Relaxed structures from a DFT study of gaseous Cu(acac)2; name: bis(acetylacetonato)copper

They can include metastable forms and fragments. An ion may have rearranged or come apart. Learned potentials proposed many of the starting structures.

The cation of Cu(acac)2 (10 C, 1 Cu, 14 H and 4 O atoms, charge +1, triplet), relaxed in ωB97X-D3(BJ):
29
pbc="F F F"
Cu -0.12 0.022 -0.027
C 2.599 -2.068 2.666
C 2.121 -1.211 1.536
O 0.912 -1.035 1.349
C 3.132 -0.595 0.666
C 2.833 0.273 -0.481
C 3.986 0.819 -1.264
O 1.671 0.548 -0.799
H 3.217 -2.893 2.274
H 3.24 -1.473 3.338
H 1.744 -2.47 3.223
H 4.184 -0.796 0.89
H 4.588 -0.012 -1.668
H 4.643 1.405 -0.601
H 3.621 1.449 -2.084
C -3.977 -0.836 1.235
C -2.871 -0.238 0.412
O -1.686 -0.561 0.789
C -3.164 0.601 -0.672
C -2.194 1.198 -1.49
C -2.6 2.083 -2.635
O -0.926 1.051 -1.35
H -3.891 -1.933 1.207
H -3.851 -0.525 2.283
H -4.969 -0.535 0.879
H -4.211 0.803 -0.893
H -3.689 2.183 -2.717
H -2.196 1.667 -3.57
H -2.148 3.077 -2.496

The anion of Cu(acac)2 (10 C, 1 Cu, 14 H and 4 O atoms, charge -1, singlet), relaxed in ωB97X-D3(BJ):
29
pbc="F F F"
Cu 0.025 0.034 0.038
C -3.86 1.228 -1.659
C -2.738 0.993 -0.648
O -1.69 0.489 -1.111
C -2.989 1.364 0.7
C -2.087 1.229 1.786
C -2.569 1.698 3.159
O -0.924 0.764 1.753
H -4.124 0.266 -2.127
H -3.486 1.89 -2.457
H -4.762 1.673 -1.212
H -3.969 1.793 0.921
H -1.879 2.473 3.532
H -2.52 0.851 3.862
H -3.593 2.099 3.145
C 4.157 0.8 -1.225
C 2.899 0.045 -0.794
O 1.897 0.759 -0.56
C 2.987 -1.368 -0.702
C 1.94 -2.249 -0.325
C 2.259 -3.744 -0.295
O 0.768 -1.941 -0.01
H 4.428 1.519 -0.435
H 3.93 1.38 -2.133
H 5.013 0.138 -1.422
H 3.952 -1.82 -0.944
H 2.066 -4.127 0.72
H 3.298 -3.971 -0.577
H 1.574 -4.268 -0.98
